Relaxed structures: amorphous SiO2/HfO2 with an oxide layer of 50% Cs and 50% Zr

Each slab has the added oxide between SiO2 below and HfO2 above. Learned potentials melted, quenched and relaxed it. DFT then relaxed only its middle, for up to 12 steps.

A slab (Cs4Hf24O106Si24Zr4), relaxed in r2SCAN:
162
Lattice="10.5 0 0 0 10.5 0 0 0 30" pbc="T T F"
O 7.79 6.24 5.444
O 10.41 6.859 5.434
O 4.939 6.402 5.495
O 6.233 4.165 5.669
O 9.533 4.225 5.774
O 2.525 7.428 5.818
O 0.733 9.463 5.805
O 2.498 0.951 5.984
Si 6.339 5.727 5.999
Si 9.263 5.832 6.026
O 10.414 1.648 6.09
O 7.831 2.153 6.065
O 5.089 1.95 6.228
Si 0.988 7.881 6.154
Si 1.001 0.464 6.431
Si 6.422 2.822 6.536
Si 9.294 2.764 6.5
Si 3.802 6.824 6.611
Si 3.625 1.691 6.895
O 2.949 3.075 7.382
O 3.467 5.588 7.644
O 6.349 5.993 7.605
O 4.55 7.909 7.576
O 9.305 6.053 7.65
O 0.857 7.606 7.756
O 0.977 0.293 8.037
O 1.061 4.887 7.993
O 3.947 0.714 8.129
O 9.174 3.035 8.123
O 6.599 3.22 8.123
O 7.126 8.416 8.08
Si 2.572 4.368 8.256
Si 5.906 7.375 8.311
Si 0.24 6.236 8.386
O 9.079 9.995 8.769
O 6.504 0.295 8.873
Si 7.905 3.385 9.1
Si 7.565 9.588 9.099
Si 0.076 10.319 9.29
Si 4.987 0.746 9.38
O 3.021 4.169 9.768
O 8.116 4.793 9.89
O 5.692 7.227 9.926
O 10.44 6.156 9.965
O 0.001 1.114 10.214
O 4.759 2.2 10.165
O 0.648 9.069 10.165
O 8.06 2.279 10.344
O 4.506 10.188 10.461
O 7.442 9.046 10.623
Si 3.568 3.094 10.837
Si 9.509 5.079 10.782
O 10.205 3.607 10.891
Si 9.576 2.128 11.014
Si 6.401 7.925 11.227
O 2.254 2.441 11.563
O 2.899 8.576 11.557
Si 1.323 8.799 11.627
Si 4.113 9.584 11.908
O 3.968 3.899 12.237
O 9.256 5.591 12.245
O 7.185 6.949 12.195
O 5.376 8.638 12.267
O 0.754 7.445 12.361
O 9.518 1.553 12.542
O 1.082 10.167 12.47
Si 2.46 3.433 12.916
Cs 6.758 4.084 12.944
O 1.448 4.741 12.903
O 3.879 0.104 13.107
O 9.181 9.513 13.112
Zr 8.913 7.492 13.189
Si 10.244 0.212 13.267
Si 1.176 6.245 13.523
O 2.458 2.579 14.239
O 10.312 6.506 14.406
O 2.414 6.534 14.46
Zr 2.558 0.381 14.7
O 0.351 0.652 14.673
Cs 6.613 0.059 14.799
O 8.032 7.702 14.893
O 2.209 9.038 15.132
Cs 9.963 3.333 15.204
Cs 5.235 6.915 15.347
O 3.912 0.381 16.122
Zr 1.758 7.427 16.291
O 7.753 5.365 16.463
Zr 9.074 6.902 16.482
O 0.385 5.782 16.681
O 0.06 8.461 16.893
O 3.002 6.253 17.345
O 8.244 8.277 17.937
O 1.951 0.824 17.953
O 5.806 0.88 18.007
O 2.34 8.78 18.031
O 9.085 0.446 18.073
O 9.189 3.409 18.132
O 5.568 3.603 18.127
O 5.507 8.887 18.105
Hf 3.927 10.318 18.058
O 2.132 3.699 18.208
O 5.612 6.088 18.156
Hf 0.44 10.037 18.279
Hf 0.33 4.726 18.441
Hf 7.286 4.895 18.419
Hf 3.93 4.88 18.5
O 9.137 5.956 18.498
Hf 7.273 10.086 18.541
O 3.858 1.126 19.629
Hf 2.077 2.193 19.625
Hf 5.645 2.235 19.637
O 0.883 6.197 19.622
Hf 5.536 7.508 19.649
Hf 9.137 2.105 19.673
Hf 8.913 7.491 19.728
Hf 2.252 7.608 19.734
O 0.365 1.01 19.854
O 3.817 6.319 19.935
O 0.277 8.794 19.945
O 7.374 1.041 19.973
O 7.248 6.337 19.994
O 7.362 3.575 20.083
O 0.333 3.517 20.163
O 3.881 3.588 20.151
O 3.896 8.897 20.161
O 7.328 8.876 20.184
O 2.104 2.455 21.799
O 5.602 2.454 21.799
O 9.103 2.454 21.8
O 2.101 7.705 21.8
O 5.603 7.705 21.802
O 9.103 7.705 21.802
O 2.107 4.98 21.992
O 5.603 4.979 21.995
O 9.104 4.978 21.998
O 2.104 10.23 21.995
O 5.606 10.229 21.994
O 9.103 10.229 21.999
Hf 0.355 3.866 22.283
Hf 3.854 3.865 22.284
Hf 7.352 3.866 22.284
Hf 0.354 9.115 22.286
Hf 3.854 9.117 22.284
Hf 7.353 9.116 22.288
Hf 2.105 1.202 23.382
Hf 5.604 1.2 23.382
Hf 9.104 1.201 23.384
Hf 2.105 6.45 23.382
Hf 5.603 6.45 23.384
Hf 9.105 6.45 23.384
O 0.354 0.053 23.809
O 3.855 0.054 23.808
O 7.353 0.053 23.813
O 0.354 2.492 23.753
O 3.853 2.494 23.755
O 7.35 2.493 23.754
O 0.357 5.301 23.808
O 3.854 5.303 23.811
O 7.352 5.304 23.808
O 0.354 7.74 23.757
O 3.85 7.744 23.754
O 7.353 7.743 23.759

A slab (Cs4Hf24O106Si24Zr4), relaxed in r2SCAN:
162
Lattice="10.5 0 0 0 10.5 0 0 0 30" pbc="T T F"
O 7.074 5.351 5.338
O 8.519 3.264 5.408
O 4.987 6.878 5.497
O 9.658 9.838 5.529
O 0.181 1.954 5.677
O 0.359 4.674 5.689
O 10.15 7.222 5.7
O 5.812 2.971 5.776
O 3.707 4.437 5.812
O 2.232 6.563 5.767
O 7.643 7.976 5.778
Si 7.146 3.866 6.006
Si 6.57 6.749 5.988
Si 9.993 3.36 6.1
Si 3.713 6.039 6.16
Si 9.18 8.419 6.205
Si 0.029 0.477 6.328
Si 0.732 6.16 6.269
O 3.584 1.677 6.42
Si 4.358 3.107 6.509
O 1.559 10.446 6.537
Si 2.772 0.63 7.379
O 7.267 3.893 7.631
O 6.54 6.491 7.576
O 9.819 3.483 7.711
O 9.779 0.637 7.773
O 3.912 6.239 7.764
O 9.44 8.628 7.824
O 0.684 6.24 7.899
O 3.672 9.899 7.981
O 4.418 3.445 8.08
O 2.139 1.494 8.607
Si 8.556 4.02 8.585
Si 5.299 6.483 8.588
Si 9.726 9.904 8.849
O 8.817 5.601 8.908
O 5.229 7.975 9.222
Si 10.334 6.187 9.257
Si 4.128 9.16 9.329
Si 4.514 3.889 9.637
O 5.396 5.299 9.682
O 0.573 10.146 9.722
O 8.426 3.09 9.894
O 8.448 10.034 9.854
Si 1.379 1.055 9.983
O 2.783 8.506 9.98
O 10.082 7.563 10.087
O 3.042 4.194 10.252
O 0.798 5.372 10.273
O 4.702 10.285 10.334
O 0.397 2.258 10.407
O 5.245 2.809 10.57
Si 9.437 2.552 11.056
O 2.413 0.767 11.188
Si 2.144 5.14 11.191
Si 2.623 8.09 11.538
Si 8.306 10.204 11.49
O 2.993 6.506 11.577
Si 3.849 0.149 11.665
Si 10.151 7.767 11.705
O 8.996 1.18 11.787
O 9.505 3.762 12.108
O 1.138 8.226 12.144
O 9.122 8.914 12.085
Si 5.196 2.769 12.244
O 6.927 10.264 12.277
Cs 6.611 5.886 12.358
O 3.544 9.167 12.377
O 9.798 6.374 12.464
O 4.541 1.246 12.604
O 1.435 4.675 12.591
O 6.716 2.69 12.817
O 4.392 3.988 12.815
Si 10.336 4.876 12.928
Zr 7.146 1.067 13.972
O 8.737 10.402 14.425
O 10.017 4.743 14.468
Cs 2.795 2.619 15.024
O 5.733 1.381 15.351
O 8.151 2.252 15.487
Cs 1.785 7.179 15.784
Zr 9.513 0.368 16.148
O 0.181 2.018 16.061
Zr 9.732 3.716 16.221
Cs 6.839 7.308 16.174
Zr 6.397 2.945 16.475
O 4.765 4.096 16.793
O 7.834 4.49 16.823
O 0.597 9.753 16.773
O 0.763 4.787 16.917
O 8.063 9.745 17.09
O 6.633 2.74 18.413
O 9.665 3.385 18.539
O 5.308 8.124 18.489
O 9.656 0.775 18.592
O 2.517 3.355 18.625
O 2.7 5.889 18.638
O 2.791 0.628 18.675
Hf 4.242 4.519 18.679
Hf 0.966 10.074 18.686
O 6.102 5.531 18.801
O 9.499 5.899 18.756
Hf 0.899 4.653 18.877
O 6.122 0.187 19.01
Hf 7.904 4.523 18.975
Hf 8.087 9.905 19.019
O 2.376 8.638 19.073
Hf 4.297 9.697 19.261
O 10.031 8.818 19.427
O 7.66 8.233 20.034
O 4.535 3.074 20.106
Hf 5.967 7.096 20.145
Hf 6.195 1.838 20.231
Hf 2.648 2.025 20.184
Hf 9.692 2.075 20.228
Hf 2.751 7.092 20.28
Hf 9.436 7.131 20.278
O 7.912 3.146 20.494
O 0.866 3.239 20.48
O 0.914 0.658 20.605
O 0.882 6.154 20.601
O 8.007 0.636 20.712
O 4.313 5.791 20.661
O 7.819 5.836 20.719
O 4.336 0.652 20.767
O 4.364 8.384 20.777
O 2.621 1.792 22.368
O 6.126 1.789 22.368
O 9.624 1.792 22.371
O 2.62 7.043 22.37
O 6.125 7.039 22.365
O 9.627 7.04 22.365
O 2.624 4.513 22.565
O 6.124 4.512 22.558
O 9.625 4.512 22.567
O 2.623 9.765 22.567
O 6.125 9.761 22.561
O 9.623 9.763 22.562
Hf 4.374 5.628 22.849
Hf 7.875 5.627 22.848
Hf 0.872 0.379 22.854
Hf 4.375 0.377 22.85
Hf 7.874 0.379 22.852
Hf 0.875 5.629 22.854
Hf 2.624 3.041 23.954
Hf 6.124 3.041 23.951
Hf 9.623 3.041 23.957
Hf 2.623 8.291 23.955
Hf 6.125 8.29 23.951
Hf 9.623 8.29 23.951
O 0.874 1.746 24.329
O 4.373 1.744 24.323
O 7.874 1.746 24.327
O 0.872 6.996 24.328
O 4.376 6.994 24.324
O 7.875 6.995 24.321
O 0.874 4.189 24.381
O 4.375 4.186 24.376
O 7.87 4.189 24.378
O 0.871 9.439 24.379
O 4.375 9.436 24.378
O 7.873 9.438 24.378

A slab (Cs4Hf24O106Si24Zr4), relaxed in r2SCAN:
162
Lattice="10.5 0 0 0 10.5 0 0 0 30" pbc="T T F"
O 1.726 0.815 5.443
O 8.563 4.352 5.497
O 4.494 1.259 5.642
O 8.873 7.211 5.576
O 9.904 9.843 5.564
O 7.326 1.817 5.767
O 9.898 2.016 5.801
O 2.766 3.223 5.824
O 5.592 3.574 6.048
Si 0.227 0.651 6.105
Si 2.967 1.622 6.135
O 6.58 5.995 6.105
Si 8.563 2.838 6.182
Si 8.208 5.837 6.153
Si 5.797 2.002 6.31
O 1.761 5.754 6.329
Si 9.53 8.482 6.392
Si 2.728 4.519 6.778
Si 5.654 4.928 6.914
O 0.451 7.987 6.946
O 4.114 5.325 7.039
Si 1.43 6.865 7.48
O 8.553 8.902 7.605
O 0.432 0.506 7.721
O 2.876 1.287 7.729
O 8.64 5.703 7.723
O 8.455 3.114 7.796
O 5.712 1.647 7.881
O 2.737 7.598 8.11
O 2.188 3.916 8.193
O 6.353 4.644 8.36
Si 7.969 4.474 8.57
Si 1.719 0.686 8.704
O 0.811 6.047 8.732
O 6.681 10.021 9.023
Si 8.082 9.222 9.102
Si 6.043 0.966 9.3
Si 1.82 4.912 9.401
O 2.225 9.839 9.364
Si 2.735 8.327 9.587
O 1.516 1.767 9.899
O 7.966 7.794 9.88
O 9.007 10.26 9.986
O 7.227 1.768 10.068
O 3.183 5.395 10.12
O 4.283 8.274 10.089
O 8.161 4.436 10.15
O 4.792 0.828 10.31
O 0.78 4.292 10.476
O 9.667 2.247 10.708
O 1.706 7.721 10.675
Si 8.54 1.117 10.78
Si 0.67 2.692 10.911
O 5.625 4.776 11.101
Si 7.188 4.575 11.482
Si 4.12 5.271 11.475
Zr 0.201 6.703 11.541
Si 7.83 7.57 11.513
Si 4.798 8.199 11.632
Si 4.549 0.666 11.93
O 6.411 8.26 11.867
O 7.795 6.005 11.992
O 9.241 8.049 12.107
O 4.253 6.752 12.169
O 8.254 0.88 12.35
O 3.234 1.474 12.324
O 4.288 9.585 12.316
O 1.127 2.731 12.445
O 3.408 4.153 12.355
O 7.416 3.387 12.539
O 5.762 1.303 12.741
Si 2.688 2.848 13.017
O 0.887 6.164 13.063
Si 7.213 1.869 13.219
Cs 0.51 10.44 14.121
O 2.76 2.888 14.558
O 7.436 1.689 14.754
Cs 6.927 9.247 15.1
Cs 10.013 4.37 15.445
Cs 2.514 7.128 15.6
O 6.862 4.049 16.012
O 8.643 6.974 16.119
O 5.54 7.032 16.16
O 1.069 1.947 16.486
Hf 2.904 2.869 16.633
O 9.773 9.794 16.551
O 3.492 4.7 16.813
Zr 7.041 5.866 16.788
O 4.552 1.785 16.93
Zr 6.813 2.174 16.878
O 4.198 9.385 16.908
O 8.83 2.286 17.392
Hf 10.335 0.897 17.654
Zr 9.403 8.08 17.727
O 6.704 0.385 18.023
O 0.615 7.081 17.955
Hf 4.996 7.844 17.959
O 7.291 7.851 18.215
Hf 4.024 0.263 18.299
O 8.385 5.274 18.278
O 2.002 0.148 18.43
O 2.63 3.171 18.645
O 6.707 3.183 18.598
O 5.748 5.955 18.65
O 3.307 6.97 18.566
Hf 3.759 5.081 18.857
O 9.955 9.867 19.119
Hf 8.754 3.559 19.237
O 10.352 2.053 19.437
O 4.927 9.264 19.423
O 10.395 4.601 19.833
O 9.421 7.193 19.828
Hf 0.836 6.608 19.908
Hf 7.496 6.603 19.919
O 4.949 1.192 19.962
Hf 6.631 10.257 19.992
Hf 1.358 3.166 20.201
Hf 1.087 10.149 20.208
Hf 5.872 2.882 20.38
O 4.663 4.336 20.403
O 2.24 5.101 20.461
O 1.791 8.353 20.574
O 7.56 1.5 20.658
O 7.622 4.63 20.676
O 7.348 8.48 20.729
O 2.118 1.348 20.773
O 1.014 3.129 22.331
O 6.263 3.129 22.337
O 1.012 6.63 22.332
O 6.261 6.631 22.337
O 1.011 10.129 22.332
O 6.26 10.13 22.338
O 3.542 3.13 22.53
O 8.791 3.131 22.534
O 3.54 6.63 22.531
O 8.789 6.633 22.535
O 3.539 10.13 22.532
O 8.788 10.131 22.535
Hf 2.428 1.38 22.815
Hf 7.678 1.381 22.823
Hf 2.429 4.878 22.816
Hf 7.679 4.881 22.821
Hf 2.427 8.38 22.816
Hf 7.675 8.381 22.824
Hf 5.014 3.129 23.921
Hf 10.266 3.13 23.919
Hf 5.012 6.628 23.921
Hf 10.265 6.63 23.919
Hf 5.011 10.129 23.922
Hf 10.264 10.13 23.919
O 1.06 1.381 24.287
O 3.867 1.381 24.344
O 6.308 1.379 24.294
O 9.119 1.381 24.347
O 1.06 4.878 24.286
O 3.868 4.88 24.345
O 6.309 4.879 24.291
O 9.121 4.883 24.346
O 1.06 8.38 24.289
O 3.867 8.38 24.343
O 6.307 8.38 24.296
O 9.12 8.382 24.348

A slab (Cs4Hf24O106Si24Zr4), relaxed in r2SCAN:
162
Lattice="10.5 0 0 0 10.5 0 0 0 29" pbc="T T F"
O 9.453 1.031 5.008
O 2.692 1.472 5.021
O 0.976 9.902 5
O 3.265 4.152 5.243
O 9.105 8.671 5.207
O 3.424 9.337 5.194
O 4.354 6.725 5.266
O 8.498 3.562 5.39
Si 9.963 10.041 5.52
O 0.69 3.065 5.639
Si 2.359 10.477 5.615
O 5.934 4.643 5.678
O 8.193 6.123 5.734
Si 9.647 2.476 5.803
Si 2.338 2.895 5.771
Si 4.397 5.188 5.881
Si 4.208 8.184 6.013
Si 7.524 4.675 6.118
Si 8.807 7.499 6.34
O 5.645 8.907 6.292
O 9.979 10.101 7.142
O 2.252 0.192 7.248
O 10.143 7.243 7.203
O 2.799 2.696 7.328
O 9.347 2.107 7.366
O 3.961 5.355 7.45
O 3.351 7.867 7.367
O 7.769 8.031 7.447
O 7.481 0.161 7.494
Si 6.704 9.219 7.477
O 7.533 4.379 7.705
Si 9.003 0.622 7.923
Si 2.952 1.328 8.192
Si 3.072 6.487 8.202
O 1.5 6.109 8.335
O 4.458 0.77 8.456
Si 10.467 6.514 8.63
O 6.063 9.298 8.977
O 9.265 5.497 9.082
Si 8.227 4.209 9.159
O 9.213 0.341 9.489
O 2.348 1.842 9.621
O 3.698 6.92 9.647
O 1.212 9.791 9.697
Si 5.163 10.472 9.675
O 9.244 3.101 9.779
O 0.058 7.399 9.976
O 4.344 3.344 10.14
O 6.918 3.881 10.106
Si 10.489 0.081 10.452
O 5.898 1.215 10.494
Si 2.82 3.081 10.579
O 4.159 9.573 10.582
O 1.913 4.477 10.672
Si 0.951 8.51 10.717
Si 5.778 2.877 10.775
Si 3.849 7.937 10.94
O 0.327 1.472 11.146
Si 9.65 2.583 11.257
O 2.258 8.024 11.478
O 10.325 9.378 11.575
O 8.426 1.761 11.931
O 10.322 3.78 12.108
Cs 7.896 7.17 12.134
O 4.831 7.504 12.073
O 2.473 2.807 12.194
Si 1.413 4.121 12.232
O 5.647 3.167 12.332
Si 8.423 1.125 13.451
O 1.623 5.039 13.536
Cs 5.276 9.971 13.647
O 8.42 10.048 13.79
O 7.046 1.712 14.135
Hf 6.136 3.514 14.246
O 6.81 5.33 14.222
O 9.516 1.952 14.312
O 9.717 5.193 14.55
Cs 2.018 1.429 14.765
Cs 3.945 6.573 14.807
Si 0.756 5.193 15.026
O 7.976 7.463 15.267
O 4.769 3.465 15.615
Hf 8.183 5.545 15.71
O 1.107 6.595 15.768
O 1.094 3.867 15.885
Zr 8.552 9.191 15.926
O 7.404 3.576 16.005
Zr 8.463 1.771 16.077
O 7.169 0.125 16.205
O 9.997 0.178 16.18
O 4.608 1.563 17.533
Hf 5.595 3.396 17.491
O 9.867 5.329 17.498
O 9.864 8.585 17.516
O 9.652 2.276 17.584
O 7.36 5.72 17.612
O 4.819 5.41 17.69
O 4.769 8.791 17.666
O 1.903 8.856 17.682
O 1.756 1.712 17.754
O 7.324 8.733 17.772
O 7.087 1.897 17.91
O 1.999 5.33 17.925
Hf 0.756 7.001 17.877
Hf 0.627 10.462 17.909
Zr 0.747 3.643 17.961
Hf 5.96 0.036 18.089
Zr 5.897 7.108 18.211
O 9.665 0.108 19.245
Hf 3.267 1.729 19.207
O 4.453 3.452 19.206
Hf 8.534 2.053 19.343
Hf 3.419 5.269 19.294
Hf 8.61 5.341 19.251
Hf 3.287 8.821 19.251
Hf 8.652 8.758 19.31
O 4.458 0.038 19.524
O 9.792 7.036 19.457
O 9.817 3.69 19.559
O 4.47 7.083 19.617
O 1.917 0.018 19.699
O 7.188 0.025 19.719
O 2.007 3.509 19.701
O 7.258 3.698 19.693
O 1.953 7.149 19.664
O 7.226 7.096 19.78
O 3.115 1.835 21.389
O 8.366 1.835 21.391
O 3.115 5.329 21.387
O 8.364 5.331 21.392
O 3.113 8.834 21.385
O 8.362 8.832 21.39
O 0.587 1.838 21.585
O 5.837 1.83 21.579
O 0.585 5.333 21.583
O 5.836 5.327 21.584
O 0.585 8.834 21.585
O 5.835 8.829 21.581
Hf 1.701 0.085 21.871
Hf 6.952 0.08 21.872
Hf 1.704 3.586 21.873
Hf 6.954 3.579 21.872
Hf 1.699 7.083 21.869
Hf 6.95 7.079 21.873
Hf 4.369 1.829 22.973
Hf 9.617 1.834 22.976
Hf 4.366 5.327 22.973
Hf 9.617 5.331 22.976
Hf 4.363 8.828 22.97
Hf 9.614 8.832 22.975
O 3.071 0.08 23.344
O 8.32 0.083 23.347
O 3.074 3.583 23.349
O 8.323 3.583 23.349
O 3.069 7.084 23.34
O 8.319 7.085 23.347
O 0.262 0.084 23.397
O 5.513 0.079 23.394
O 0.265 3.585 23.402
O 5.516 3.576 23.398
O 0.261 7.081 23.398
O 5.51 7.077 23.396

A slab (Cs4Hf24O106Si24Zr4), relaxed in r2SCAN:
162
Lattice="10.5 0 0 0 10.5 0 0 0 30" pbc="T T F"
O 9.097 1.572 5.306
O 8.231 4.339 5.395
O 7.171 6.848 5.397
O 8.261 9.441 5.452
O 0.413 10.182 5.696
Si 9.341 0.075 5.958
O 3.192 10.084 6.048
Si 8.939 3.014 6.098
O 5.529 4.785 6.067
Si 7.1 5.345 6.077
Si 7.196 8.347 6.084
O 5.653 8.899 6.102
O 5.599 0.946 6.281
O 2.897 3.779 6.52
O 10.487 3.394 6.609
Si 4.717 10.113 6.667
Si 1.708 10.411 6.679
O 1.726 1.472 7.118
O 7.702 2.66 7.122
Si 4.393 4.19 7.125
Si 1.526 3.075 7.183
Si 6.295 1.896 7.419
O 9.164 0.213 7.575
O 7.541 5.536 7.636
O 7.702 8.119 7.614
O 5.116 2.912 7.821
O 1.435 9.415 7.936
O 4.487 10.1 8.277
O 4.138 5.215 8.358
O 6.744 0.899 8.611
Si 7.386 6.855 8.58
O 1.603 3.578 8.716
Si 8.28 0.438 8.896
O 5.848 6.997 9.079
Si 1.567 9.226 9.53
O 9.066 1.637 9.61
Si 5.2 5.579 9.579
O 8.4 7.016 9.823
O 9.511 4.548 9.857
O 6.578 4.633 9.877
Si 4.434 9.951 9.874
Si 0.608 3.992 9.997
O 8.11 9.809 10.041
O 0.952 7.828 10.089
O 3.075 9.145 10.113
O 0.838 10.454 10.271
O 5.63 9.105 10.542
O 4.432 0.888 10.65
Si 8.021 4.419 10.715
O 1.621 5.001 10.74
O 4.239 5.797 10.856
O 0.399 2.753 11.002
Si 9.461 2.018 11.129
Si 7.017 9.565 11.22
O 8.262 3.04 11.549
Si 8.475 7.017 11.453
Si 2.868 5.435 11.664
Si 0.899 7.609 11.709
O 5.599 3.032 11.835
Si 0.724 0.076 11.913
Si 5.278 1.425 11.92
O 7.846 5.584 11.858
O 9.981 6.892 12.016
O 6.569 0.404 12.092
O 9.715 0.752 12.105
O 7.66 8.311 12.051
O 2.194 6.793 12.319
O 0.756 9.032 12.461
O 1.871 0.887 12.588
O 3.372 4.309 12.724
Si 4.704 3.448 13.182
O 4.349 1.742 13.297
Zr 2.466 1.369 14.498
O 5.367 3.906 14.512
O 0.983 2.591 14.863
O 2.601 10.077 15.147
Cs 4.547 7.048 15.245
Cs 0.71 7.35 15.408
Cs 8.226 4.121 16.105
O 2.968 4.522 16.073
Cs 8.36 0.283 16.424
O 3.014 1.838 16.503
Hf 1.37 3.458 16.661
Zr 4.684 3.615 16.672
O 5.892 2.056 17.094
O 0.301 5.089 17.119
O 5.75 5.211 17.12
O 4.7 9.044 17.17
Zr 3.062 10.195 17.194
O 10.385 2.241 17.421
O 1.423 9.056 17.367
O 4.391 3.607 18.752
O 6.99 0.076 18.947
O 4.428 0.274 18.894
O 1.634 3.601 18.888
O 7.017 7.202 18.91
O 9.827 7.242 18.872
O 1.93 0.288 19
O 7.019 3.64 19.02
O 1.857 7.081 19.037
O 4.524 7.074 18.982
O 9.803 10.478 18.976
Hf 5.763 1.861 19.145
Hf 0.565 5.557 19.077
Hf 5.582 8.866 19.07
Zr 0.447 1.707 19.226
Hf 5.735 5.449 19.166
Hf 0.564 8.839 19.244
O 9.452 5.139 20.213
Hf 8.349 7.172 20.417
Hf 8.324 0.031 20.485
O 9.416 2.021 20.467
Hf 3.068 3.636 20.47
Hf 3.186 7.091 20.527
Hf 3.197 0.238 20.583
Hf 8.186 3.628 20.596
O 4.25 8.932 20.622
O 4.286 1.984 20.711
O 4.266 5.291 20.685
O 9.483 8.836 20.785
O 6.947 1.828 20.944
O 1.706 5.343 20.922
O 6.985 5.443 20.945
O 1.738 8.921 20.932
O 6.964 8.87 20.911
O 1.726 1.913 20.978
O 2.856 0.133 22.619
O 8.108 0.141 22.625
O 2.858 3.637 22.62
O 8.108 3.631 22.625
O 2.858 7.135 22.624
O 8.107 7.135 22.624
O 0.329 0.135 22.814
O 5.58 0.137 22.814
O 0.331 3.637 22.816
O 5.58 3.634 22.818
O 0.329 7.136 22.818
O 5.581 7.135 22.819
Hf 1.445 1.886 23.1
Hf 6.698 1.885 23.11
Hf 1.446 5.386 23.106
Hf 6.695 5.384 23.108
Hf 1.445 8.886 23.104
Hf 6.695 8.887 23.106
Hf 4.109 0.134 24.204
Hf 9.361 0.135 24.209
Hf 4.108 3.633 24.206
Hf 9.361 3.634 24.209
Hf 4.11 7.134 24.207
Hf 9.36 7.135 24.208
O 0.009 1.884 24.629
O 2.815 1.886 24.574
O 5.256 1.883 24.632
O 8.066 1.888 24.588
O 0.007 5.385 24.632
O 2.815 5.386 24.581
O 5.256 5.384 24.632
O 8.066 5.387 24.581
O 0.007 8.886 24.632
O 2.815 8.889 24.579
O 5.256 8.885 24.63
O 8.065 8.889 24.579

A slab (Cs4Hf24O106Si24Zr4), relaxed in r2SCAN:
162
Lattice="10.5 0 0 0 10.5 0 0 0 30" pbc="T T F"
O 8.393 4.509 5.292
O 8.244 7.063 5.282
O 7.973 9.884 5.366
O 0.347 5.81 5.503
O 7.394 2.097 5.634
O 5.726 4.216 5.767
O 3.001 4.612 5.796
Si 9.213 5.822 5.818
O 9.852 1.128 5.97
Si 8.248 0.815 6.143
Si 7.237 3.66 6.071
Si 8.273 8.459 6.123
O 0.649 3.451 6.213
Si 1.443 4.853 6.306
O 4.195 2.248 6.403
Si 4.308 3.884 6.49
O 9.821 8.393 6.56
Si 0.405 1.994 6.85
O 1.873 1.411 7.101
O 9.158 5.789 7.445
O 1.326 9.439 7.37
Si 3.43 1.327 7.491
O 7.431 8.527 7.539
O 3.8 10.243 7.595
O 7.784 0.582 7.696
O 7.485 3.846 7.683
O 1.698 5.361 7.837
Si 0.031 8.687 7.963
O 4.382 4.26 8.094
O 10.147 2.132 8.246
O 3.086 7.684 8.157
Si 2.68 9.255 8.218
Si 8.338 4.94 8.541
Si 7.905 9.722 8.577
Si 1.965 6.646 8.776
O 0.535 7.417 8.833
O 9.495 9.501 8.907
O 3.798 1.893 8.963
O 7.979 6.164 9.527
Si 9.863 2.641 9.732
O 8.942 3.941 9.656
Si 4.735 4.342 9.692
O 6.963 9.587 9.844
O 2.719 9.994 9.759
O 0.776 3.22 10.169
O 5.294 5.77 10.236
Si 3.442 0.907 10.251
O 5.752 3.227 10.318
O 3.301 4.037 10.319
O 2.081 6.341 10.386
O 9.185 1.54 10.72
Si 2.099 3.32 11.041
Si 8.62 6.313 11.03
O 4.826 0.875 11.115
O 8.646 7.923 11.242
O 2.436 1.73 11.264
Si 7.317 8.855 11.255
O 10.122 5.812 11.364
Si 5.506 2.314 11.65
Si 1.222 5.922 11.738
Si 5.87 6.229 11.74
O 6.077 7.908 11.707
O 7.44 5.692 11.959
Si 8.383 1.133 12.084
O 7.839 10.102 12.126
O 1.705 4.396 12.194
O 6.977 1.986 12.278
O 4.666 2.937 12.847
O 4.958 5.723 12.907
O 1.404 6.846 13.034
O 9.082 1.437 13.468
Cs 3.317 0.356 13.815
Cs 0.101 3.815 14.5
Zr 4.452 4.316 14.511
Cs 9.26 8.733 14.545
Zr 7.266 1.584 14.73
Si 1.802 6.775 14.697
O 2.988 5.697 14.833
O 6.765 10.353 14.889
O 2.277 8.29 15.076
Cs 5.376 7.897 15.352
O 0.791 0.351 15.53
O 5.966 5.131 15.534
O 0.453 6.407 15.505
O 5.794 2.6 15.612
O 3.295 2.994 15.563
O 8.42 2.528 16.146
O 8.609 5.382 16.669
Zr 1.908 9.483 16.697
Hf 10.172 1.422 16.761
O 3.678 0.111 16.883
Zr 7.063 4.158 16.857
Hf 4.229 2.148 17.101
O 8.91 0.008 17.327
O 0.529 3.111 17.332
O 0.35 8.332 17.366
Hf 10.143 6.366 17.521
O 5.208 3.749 17.91
O 1.569 5.883 18.047
O 0.922 0.36 18.082
O 3.104 8.319 18.077
O 5.946 8.313 18.18
O 5.678 0.952 18.376
O 2.799 2.319 18.557
Hf 4.604 9.708 18.648
O 8.826 7.57 18.717
Hf 9.741 9.445 18.72
Hf 1.412 3.953 18.882
O 7.11 4.906 19.029
O 10.027 4.91 19.14
O 8.372 2.193 19.359
O 3.224 4.745 19.442
Hf 2.941 6.764 19.398
Hf 1.848 0.992 19.802
Hf 5.156 4.498 19.819
Hf 7.059 8.027 19.774
O 8.162 9.804 19.944
Hf 6.868 0.974 19.995
Hf 8.562 4.001 20.015
O 3.26 10.247 19.985
O 5.036 6.513 20.13
O 0.397 10.117 20.286
O 0.887 2.706 20.497
O 5.833 2.724 20.509
O 5.796 9.658 20.508
O 1.538 6.87 20.648
O 7.329 7.071 21.534
O 9.687 8.084 21.832
O 9.166 4.047 21.915
O 4.04 4.494 22.097
O 6.671 1.113 22.206
O 9.378 1.217 22.234
O 6.568 4.56 22.215
O 4.107 7.964 22.221
Hf 10.465 10.024 22.171
O 4.058 1.115 22.257
O 1.286 4.587 22.44
Hf 0.616 6.583 22.422
Hf 5.548 2.841 22.592
Hf 5.654 6.374 22.622
Hf 0.215 2.785 22.699
O 1.358 0.928 22.764
Hf 5.455 10.054 22.935
O 1.379 8.532 22.97
Hf 8.229 7.796 23.294
O 6.253 8.322 23.424
Hf 8.14 4.488 23.618
O 9.533 6.22 23.63
Hf 2.834 4.59 23.742
O 8.968 9.695 23.733
Hf 8.008 1.174 23.771
Hf 2.933 1.31 23.903
Hf 3.074 7.937 23.879
O 4.181 2.911 24.133
O 6.901 2.927 24.101
O 4.259 6.202 24.142
O 7.102 6.162 24.12
O 1.804 6.346 24.183
O 9.377 2.844 24.252
O 1.703 2.92 24.305
O 3.635 9.892 24.328
O 6.391 0.231 24.51
